Relaxed crystal structures

Cu16Al15AsSe16S16 (C2), relaxed in r2SCANh:
{"group": "C2", "cell": {"a": 10.929, "b": 21.503, "c": 12.178, "beta": 116.09}, "sites": [["Cu", "2a", 0, 0, 0], ["Cu", "2a", 0, 0.4973, 0], ["Cu", "2b", 0, 0.1378, 0.5], ["Cu", "2b", 0, 0.6358, 0.5], ["Cu", "4c", 0.1084, 0.8853, 0.2358], ["Cu", "4c", 0.1255, 0.7481, 0.75], ["Cu", "4c", 0.1257, 0.3861, 0.2538], ["Cu", "4c", 0.1282, 0.2473, 0.7501], ["Cu", "4c", 0.2479, 0.9987, 0.4963], ["Cu", "4c", 0.2496, 0.6385, 0.0034], ["Al", "2a", 0, 0.2529, 0], ["Al", "2a", 0, 0.7514, 0], ["Al", "2b", 0, 0.8827, 0.5], ["Al", "4c", 0.1225, 0.6309, 0.2509], ["Al", "4c", 0.1245, 0.1329, 0.2497], ["Al", "4c", 0.1269, 0.0028, 0.7507], ["Al", "4c", 0.1332, 0.5033, 0.7545], ["Al", "4c", 0.2456, 0.3822, 0.9977], ["Al", "4c", 0.2465, 0.7517, 0.498], ["As", "2b", 0, 0.3878, 0.5], ["Se", "4c", 0.0592, 0.0682, 0.3734], ["Se", "4c", 0.0597, 0.5648, 0.375], ["Se", "4c", 0.0615, 0.8173, 0.3743], ["Se", "4c", 0.0623, 0.3139, 0.3734], ["Se", "4c", 0.1858, 0.0703, 0.1209], ["Se", "4c", 0.1859, 0.5671, 0.1249], ["Se", "4c", 0.1864, 0.8162, 0.1232], ["Se", "4c", 0.1868, 0.3173, 0.1255], ["S", "4c", 0.0553, 0.1931, 0.8741], ["S", "4c", 0.0555, 0.6918, 0.874], ["S", "4c", 0.0671, 0.4421, 0.8725], ["S", "4c", 0.0776, 0.9436, 0.8813], ["S", "4c", 0.1807, 0.9424, 0.6239], ["S", "4c", 0.1933, 0.6916, 0.6247], ["S", "4c", 0.1968, 0.1911, 0.6254], ["S", "4c", 0.212, 0.4453, 0.6461]]}

BiCu16Al15Se16S16 (C2), relaxed in r2SCANh:
{"group": "C2", "cell": {"a": 10.943, "b": 21.637, "c": 12.207, "beta": 116.18}, "sites": [["Bi", "2a", 0, 0, 0], ["Cu", "2a", 0, 0.2442, 0], ["Cu", "2a", 0, 0.7504, 0], ["Cu", "2b", 0, 0.108, 0.5], ["Cu", "2b", 0, 0.6111, 0.5], ["Cu", "4c", 0.1067, 0.4961, 0.7356], ["Cu", "4c", 0.1252, 0.3593, 0.2501], ["Cu", "4c", 0.1281, 0.9976, 0.7512], ["Cu", "4c", 0.1314, 0.8568, 0.252], ["Cu", "4c", 0.244, 0.6121, 0.9974], ["Cu", "4c", 0.248, 0.2504, 0.5046], ["Al", "2a", 0, 0.4938, 0], ["Al", "2b", 0, 0.363, 0.5], ["Al", "2b", 0, 0.864, 0.5], ["Al", "4c", 0.1226, 0.2424, 0.7503], ["Al", "4c", 0.1245, 0.7441, 0.7485], ["Al", "4c", 0.1275, 0.6142, 0.2514], ["Al", "4c", 0.1357, 0.1166, 0.259], ["Al", "4c", 0.2428, 0.361, 0.0002], ["Al", "4c", 0.2456, 0.9934, 0.4961], ["Se", "4c", 0.0563, 0.681, 0.872], ["Se", "4c", 0.0599, 0.1756, 0.8732], ["Se", "4c", 0.0618, 0.4285, 0.8751], ["Se", "4c", 0.0683, 0.9195, 0.8635], ["Se", "4c", 0.1841, 0.6829, 0.6173], ["Se", "4c", 0.1849, 0.1783, 0.6246], ["Se", "4c", 0.1862, 0.4277, 0.6245], ["Se", "4c", 0.1879, 0.9283, 0.6231], ["S", "4c", 0.055, 0.3034, 0.3744], ["S", "4c", 0.0553, 0.8039, 0.3752], ["S", "4c", 0.0669, 0.0532, 0.3718], ["S", "4c", 0.0788, 0.555, 0.3821], ["S", "4c", 0.1801, 0.5539, 0.1242], ["S", "4c", 0.1897, 0.3007, 0.1256], ["S", "4c", 0.1987, 0.8026, 0.1249], ["S", "4c", 0.223, 0.0628, 0.1537]]}

Cu16Al16PoSe16S15 (C2), relaxed in r2SCANh:
{"group": "C2", "cell": {"a": 21.602, "b": 10.968, "c": 15.357, "beta": 134.56}, "sites": [["Cu", "4c", 0.0068, 0, 0.125], ["Cu", "4c", 0.0068, 0.4751, 0.1476], ["Cu", "4c", 0.1145, 0.2523, 0.6223], ["Cu", "4c", 0.1176, 0.7507, 0.6248], ["Cu", "4c", 0.1324, 0.2466, 0.8726], ["Cu", "4c", 0.1315, 0.7523, 0.8763], ["Cu", "4c", 0.2435, 0.4983, 0.3735], ["Cu", "4c", 0.2465, 0.0028, 0.3803], ["Al", "4c", 0.0018, 0.5007, 0.6234], ["Al", "4c", 0.0024, 0.9989, 0.6248], ["Al", "4c", 0.1234, 0.2469, 0.1262], ["Al", "4c", 0.1275, 0.7511, 0.3745], ["Al", "4c", 0.1287, 0.2459, 0.3787], ["Al", "4c", 0.135, 0.7611, 0.1379], ["Al", "4c", 0.245, 0.5039, 0.8739], ["Al", "4c", 0.247, 0.9996, 0.8738], ["Po", "2a", 0, 0.6141, 0], ["Se", "4c", 0.0002, 0.1243, 0.251], ["Se", "4c", 0.0002, 0.6269, 0.7473], ["Se", "4c", 0.1243, 0.3747, 0.4996], ["Se", "4c", 0.1245, 0.8742, 0.4995], ["Se", "4c", 0.1281, 0.8811, 0.0022], ["Se", "4c", 0.1293, 0.3679, 0.0029], ["Se", "4c", 0.2439, 0.1254, 0.744], ["Se", "4c", 0.2484, 0.6248, 0.7481], ["S", "2a", 0, 0.1314, 0], ["S", "2b", 0, 0.1163, 0.5], ["S", "2b", 0, 0.6187, 0.5], ["S", "4c", 0.124, 0.3835, 0.7495], ["S", "4c", 0.1247, 0.8816, 0.7501], ["S", "4c", 0.1279, 0.8747, 0.2551], ["S", "4c", 0.1289, 0.3613, 0.2561], ["S", "4c", 0.248, 0.6192, 0.0001], ["S", "4c", 0.2481, 0.6307, 0.4953]]}

Cu16GaAl15Se16S16 (C2), relaxed in r2SCANh:
{"group": "C2", "cell": {"a": 10.92, "b": 21.489, "c": 12.168, "beta": 116.66}, "sites": [["Cu", "2a", 0, 0, 0], ["Cu", "2a", 0, 0.4997, 0], ["Cu", "2b", 0, 0.3605, 0.5], ["Cu", "2b", 0, 0.8607, 0.5], ["Cu", "4c", 0.125, 0.1105, 0.2502], ["Cu", "4c", 0.1246, 0.6107, 0.2499], ["Cu", "4c", 0.1251, 0.7502, 0.7498], ["Cu", "4c", 0.1256, 0.2497, 0.7497], ["Cu", "4c", 0.2492, 0.861, 0.9997], ["Cu", "4c", 0.2498, 0.4997, 0.4999], ["Ga", "2a", 0, 0.2442, 0], ["Al", "2a", 0, 0.745, 0], ["Al", "2b", 0, 0.1154, 0.5], ["Al", "2b", 0, 0.6155, 0.5], ["Al", "4c", 0.1249, 0.3653, 0.2496], ["Al", "4c", 0.1249, 0.4949, 0.75], ["Al", "4c", 0.1252, 0.8654, 0.2501], ["Al", "4c", 0.1251, 0.995, 0.7499], ["Al", "4c", 0.2498, 0.245, 0.4996], ["Al", "4c", 0.2496, 0.6153, 0.9999], ["Se", "4c", 0.062, 0.9304, 0.875], ["Se", "4c", 0.0626, 0.1797, 0.8729], ["Se", "4c", 0.0628, 0.4302, 0.8753], ["Se", "4c", 0.0625, 0.6803, 0.8747], ["Se", "4c", 0.1872, 0.4302, 0.6246], ["Se", "4c", 0.1878, 0.1801, 0.625], ["Se", "4c", 0.1875, 0.6802, 0.6254], ["Se", "4c", 0.1875, 0.9302, 0.6248], ["S", "4c", 0.0558, 0.0551, 0.3752], ["S", "4c", 0.0557, 0.5552, 0.375], ["S", "4c", 0.069, 0.3052, 0.3746], ["S", "4c", 0.0697, 0.8052, 0.3753], ["S", "4c", 0.1806, 0.8053, 0.125], ["S", "4c", 0.1826, 0.3058, 0.1253], ["S", "4c", 0.1945, 0.0553, 0.1251], ["S", "4c", 0.1942, 0.5552, 0.1251]]}

Cu16Al15SbSe16S16 (C2), relaxed in r2SCANh:
{"group": "C2", "cell": {"a": 10.942, "b": 21.54, "c": 12.194, "beta": 115.91}, "sites": [["Cu", "2a", 0, 0, 0], ["Cu", "2a", 0, 0.4965, 0], ["Cu", "2b", 0, 0.1379, 0.5], ["Cu", "2b", 0, 0.634, 0.5], ["Cu", "4c", 0.1005, 0.8829, 0.2304], ["Cu", "4c", 0.126, 0.7474, 0.7502], ["Cu", "4c", 0.1271, 0.3855, 0.2533], ["Cu", "4c", 0.1297, 0.2461, 0.75], ["Cu", "4c", 0.2463, 0.999, 0.4949], ["Cu", "4c", 0.249, 0.6388, 0.0052], ["Al", "2a", 0, 0.2523, 0], ["Al", "2a", 0, 0.7503, 0], ["Al", "2b", 0, 0.8822, 0.5], ["Al", "4c", 0.1219, 0.63, 0.2513], ["Al", "4c", 0.1242, 0.1326, 0.2492], ["Al", "4c", 0.1277, 0.0022, 0.7511], ["Al", "4c", 0.1373, 0.5038, 0.7585], ["Al", "4c", 0.2442, 0.3815, 0.9962], ["Al", "4c", 0.2444, 0.7503, 0.4984], ["Sb", "2b", 0, 0.3929, 0.5], ["Se", "4c", 0.0572, 0.0683, 0.3724], ["Se", "4c", 0.0585, 0.563, 0.3742], ["Se", "4c", 0.0608, 0.8164, 0.3744], ["Se", "4c", 0.0651, 0.3109, 0.3706], ["Se", "4c", 0.1844, 0.0713, 0.1181], ["Se", "4c", 0.1852, 0.5664, 0.1251], ["Se", "4c", 0.186, 0.8151, 0.1229], ["Se", "4c", 0.1869, 0.3164, 0.1245], ["S", "4c", 0.0552, 0.1927, 0.8738], ["S", "4c", 0.0552, 0.691, 0.8737], ["S", "4c", 0.0663, 0.4413, 0.8716], ["S", "4c", 0.0811, 0.9434, 0.8839], ["S", "4c", 0.1805, 0.9419, 0.6235], ["S", "4c", 0.1918, 0.69, 0.6248], ["S", "4c", 0.1982, 0.1902, 0.6252], ["S", "4c", 0.2273, 0.4476, 0.6575]]}

Cu16Al15SbSe16S16 (P1), no spin, relaxed in r2SCANh:
{"group": "P1", "cell": {"a": 10.908, "b": 12.072, "c": 12.197, "alpha": 100.83, "beta": 115.94, "gamma": 63.49}, "sites": [["Cu", "1a", 0, 0, 0], ["Cu", "1a", 0.5028, 0.9936, 0.004], ["Cu", "1a", 0.8621, 0.2762, 0.4999], ["Cu", "1a", 0.373, 0.2687, 0.5033], ["Cu", "1a", 0.2221, 0.7696, 0.2359], ["Cu", "1a", 0.0108, 0.7686, 0.7666], ["Cu", "1a", 0.3762, 0.4978, 0.749], ["Cu", "1a", 0.1271, 0.4947, 0.2495], ["Cu", "1a", 0.7435, 0.7668, 0.2541], ["Cu", "1a", 0.4885, 0.7738, 0.7449], ["Cu", "1a", 0.8741, 0.5005, 0.7427], ["Cu", "1a", 0.6201, 0.483, 0.2396], ["Cu", "1a", 0.2449, 1.0023, 0.5002], ["Cu", "1a", 0.7563, 0.9974, 0.5082], ["Cu", "1a", 0.6075, 0.2775, 0.0033], ["Cu", "1a", 0.1098, 0.2784, 0.994], ["Al", "1a", 0.748, 0.5056, -0.0026], ["Al", "1a", 0.2476, 0.5026, -0.0002], ["Al", "1a", 0.1172, 0.7649, 0.5005], ["Al", "1a", 0.4915, 0.2608, 0.2521], ["Al", "1a", 0.2463, 0.2624, 0.7508], ["Al", "1a", 0.9934, 0.2646, 0.2489], ["Al", "1a", 0.7434, 0.2674, 0.7509], ["Al", "1a", 0.1244, 0.0055, 0.7516], ["Al", "1a", 0.8693, 0.0049, 0.2496], ["Al", "1a", 0.6291, 0.0117, 0.7621], ["Al", "1a", 0.3604, 0.0074, 0.2448], ["Al", "1a", 0.864, 0.7646, 0.9971], ["Al", "1a", 0.3742, 0.7633, 0.0031], ["Al", "1a", 0.4953, 0.5066, 0.4972], ["Al", "1a", 0.009, 0.4958, 0.4987], ["Sb", "1a", 0.6217, 0.7855, 0.4817], ["Se", "1a", 0.988, 0.1374, 0.3726], ["Se", "1a", 0.8734, 0.1378, 0.6283], ["Se", "1a", 0.4971, 0.1259, 0.3761], ["Se", "1a", 0.3762, 0.1311, 0.6284], ["Se", "1a", 0.2427, 0.6345, 0.3747], ["Se", "1a", 0.1183, 0.6335, 0.6242], ["Se", "1a", 0.7616, 0.6035, 0.3591], ["Se", "1a", 0.6192, 0.6379, 0.6189], ["Se", "1a", 0.1149, 0.1409, 0.1193], ["Se", "1a", 0.7443, 0.1446, 0.8827], ["Se", "1a", 0.6177, 0.1342, 0.1264], ["Se", "1a", 0.2479, 0.1332, 0.8766], ["Se", "1a", 0.3692, 0.6318, 0.1234], ["Se", "1a", 0.9967, 0.6321, 0.8768], ["Se", "1a", 0.8713, 0.6329, 0.1238], ["Se", "1a", 0.4962, 0.6353, 0.8741], ["S", "1a", 0.8615, 0.3894, 0.8705], ["S", "1a", 0.7545, 0.3821, 0.1213], ["S", "1a", 0.362, 0.3851, 0.8742], ["S", "1a", 0.2532, 0.3823, 0.1262], ["S", "1a", 0.6242, 0.885, 0.876], ["S", "1a", 0.4923, 0.8815, 0.1319], ["S", "1a", 0.1362, 0.8865, 0.8833], ["S", "1a", 0.9775, 0.8876, 0.1193], ["S", "1a", 0.2366, 0.885, 0.6249], ["S", "1a", 0.876, 0.8835, 0.3773], ["S", "1a", 0.5032, 0.3859, 0.6254], ["S", "1a", 0.1249, 0.3758, 0.3756], ["S", "1a", 0.007, 0.3815, 0.6256], ["S", "1a", 0.6108, 0.3811, 0.375], ["S", "1a", 0.771, 0.8994, 0.6608], ["S", "1a", 0.3326, 0.8957, 0.3545]]}

Cu16Al15SbSe16S16 (C2), relaxed in HSEsol:
{"group": "C2", "cell": {"a": 10.885, "b": 21.407, "c": 12.13, "beta": 115.83}, "sites": [["Cu", "2a", 0, 0, 0], ["Cu", "2a", 0, 0.4963, 0], ["Cu", "2b", 0, 0.137, 0.5], ["Cu", "2b", 0, 0.6334, 0.5], ["Cu", "4c", 0.0987, 0.8817, 0.2292], ["Cu", "4c", 0.1264, 0.7471, 0.7503], ["Cu", "4c", 0.127, 0.3849, 0.2536], ["Cu", "4c", 0.1296, 0.2462, 0.7493], ["Cu", "4c", 0.2464, 0.9987, 0.4947], ["Cu", "4c", 0.2492, 0.6381, 0.0055], ["Al", "2a", 0, 0.2519, 0], ["Al", "2a", 0, 0.7496, 0], ["Al", "2b", 0, 0.8817, 0.5], ["Al", "4c", 0.1217, 0.6292, 0.2515], ["Al", "4c", 0.1241, 0.1322, 0.2494], ["Al", "4c", 0.1277, 0.0017, 0.751], ["Al", "4c", 0.1378, 0.5032, 0.7584], ["Al", "4c", 0.2436, 0.3809, 0.9961], ["Al", "4c", 0.2446, 0.7501, 0.4978], ["Sb", "2b", 0, 0.3937, 0.5], ["Se", "4c", 0.0577, 0.0676, 0.3731], ["Se", "4c", 0.0584, 0.5621, 0.3752], ["Se", "4c", 0.0601, 0.8158, 0.3736], ["Se", "4c", 0.0644, 0.3112, 0.3718], ["Se", "4c", 0.1841, 0.0709, 0.1176], ["Se", "4c", 0.1849, 0.5659, 0.1245], ["Se", "4c", 0.1862, 0.8144, 0.1232], ["Se", "4c", 0.187, 0.316, 0.1256], ["S", "4c", 0.0557, 0.1925, 0.8734], ["S", "4c", 0.0557, 0.6903, 0.8734], ["S", "4c", 0.0655, 0.4408, 0.8714], ["S", "4c", 0.0813, 0.943, 0.8845], ["S", "4c", 0.1811, 0.9414, 0.6233], ["S", "4c", 0.1917, 0.6896, 0.6245], ["S", "4c", 0.1977, 0.1894, 0.6252], ["S", "4c", 0.2287, 0.4463, 0.6581]]}

Cu16InAl15Se16S16 (C2), relaxed in r2SCANh:
{"group": "C2", "cell": {"a": 10.939, "b": 21.57, "c": 12.194, "beta": 116.62}, "sites": [["Cu", "2a", 0, 0, 0], ["Cu", "2a", 0, 0.4964, 0], ["Cu", "2b", 0, 0.359, 0.5], ["Cu", "2b", 0, 0.8599, 0.5], ["Cu", "4c", 0.1195, 0.7488, 0.7457], ["Cu", "4c", 0.1242, 0.6096, 0.2498], ["Cu", "4c", 0.1282, 0.1078, 0.2521], ["Cu", "4c", 0.1279, 0.2489, 0.7478], ["Cu", "4c", 0.2455, 0.8617, 0.9999], ["Cu", "4c", 0.2487, 0.4991, 0.501], ["In", "2a", 0, 0.2428, 0], ["Al", "2a", 0, 0.744, 0], ["Al", "2b", 0, 0.1142, 0.5], ["Al", "2b", 0, 0.6143, 0.5], ["Al", "4c", 0.1244, 0.4938, 0.7498], ["Al", "4c", 0.125, 0.9939, 0.7491], ["Al", "4c", 0.1261, 0.8646, 0.2509], ["Al", "4c", 0.1279, 0.3656, 0.2529], ["Al", "4c", 0.2463, 0.6128, 0.0009], ["Al", "4c", 0.2488, 0.2439, 0.4978], ["Se", "4c", 0.0593, 0.9305, 0.8735], ["Se", "4c", 0.0625, 0.4283, 0.8742], ["Se", "4c", 0.0627, 0.6793, 0.8752], ["Se", "4c", 0.0665, 0.1742, 0.8651], ["Se", "4c", 0.1861, 0.4291, 0.6244], ["Se", "4c", 0.1862, 0.9303, 0.6221], ["Se", "4c", 0.1871, 0.679, 0.6259], ["Se", "4c", 0.1886, 0.1787, 0.6233], ["S", "4c", 0.0553, 0.5542, 0.375], ["S", "4c", 0.0557, 0.0537, 0.376], ["S", "4c", 0.0684, 0.304, 0.3737], ["S", "4c", 0.0726, 0.8046, 0.3774], ["S", "4c", 0.1801, 0.8044, 0.125], ["S", "4c", 0.1916, 0.5525, 0.1257], ["S", "4c", 0.1954, 0.3088, 0.1338], ["S", "4c", 0.1961, 0.0541, 0.1247]]}

Cu16Al16TeSe16S15 (C2), relaxed in r2SCANh:
{"group": "C2", "cell": {"a": 21.591, "b": 10.954, "c": 15.341, "beta": 134.6}, "sites": [["Cu", "4c", 0.0069, 0, 0.1249], ["Cu", "4c", 0.0069, 0.4819, 0.141], ["Cu", "4c", 0.1151, 0.2518, 0.6229], ["Cu", "4c", 0.1176, 0.7505, 0.6249], ["Cu", "4c", 0.1315, 0.7517, 0.8758], ["Cu", "4c", 0.1325, 0.2472, 0.8731], ["Cu", "4c", 0.2432, 0.4985, 0.3739], ["Cu", "4c", 0.2457, 0.0023, 0.3793], ["Al", "4c", 0.0019, 0.5006, 0.6238], ["Al", "4c", 0.0024, 0.9991, 0.6249], ["Al", "4c", 0.1232, 0.2477, 0.1259], ["Al", "4c", 0.1275, 0.7509, 0.3747], ["Al", "4c", 0.1283, 0.2468, 0.3778], ["Al", "4c", 0.1334, 0.7595, 0.1361], ["Al", "4c", 0.2455, 0.5032, 0.8741], ["Al", "4c", 0.2472, 0.9995, 0.8742], ["Te", "2a", 0, 0.6189, 0], ["Se", "4c", 0, 0.1244, 0.2506], ["Se", "4c", 0.0001, 0.6264, 0.7479], ["Se", "4c", 0.1244, 0.3748, 0.4997], ["Se", "4c", 0.1247, 0.8744, 0.4998], ["Se", "4c", 0.1275, 0.88, 0.0017], ["Se", "4c", 0.1284, 0.3693, 0.002], ["Se", "4c", 0.2449, 0.1252, 0.745], ["Se", "4c", 0.2487, 0.6249, 0.7484], ["S", "2a", 0, 0.1315, 0], ["S", "2b", 0, 0.1167, 0.5], ["S", "2b", 0, 0.6187, 0.5], ["S", "4c", 0.1242, 0.3832, 0.7495], ["S", "4c", 0.1247, 0.8816, 0.7501], ["S", "4c", 0.1273, 0.8734, 0.2541], ["S", "4c", 0.1279, 0.3628, 0.2547], ["S", "4c", 0.2483, 0.619, 0.0001], ["S", "4c", 0.2486, 0.631, 0.4964]]}
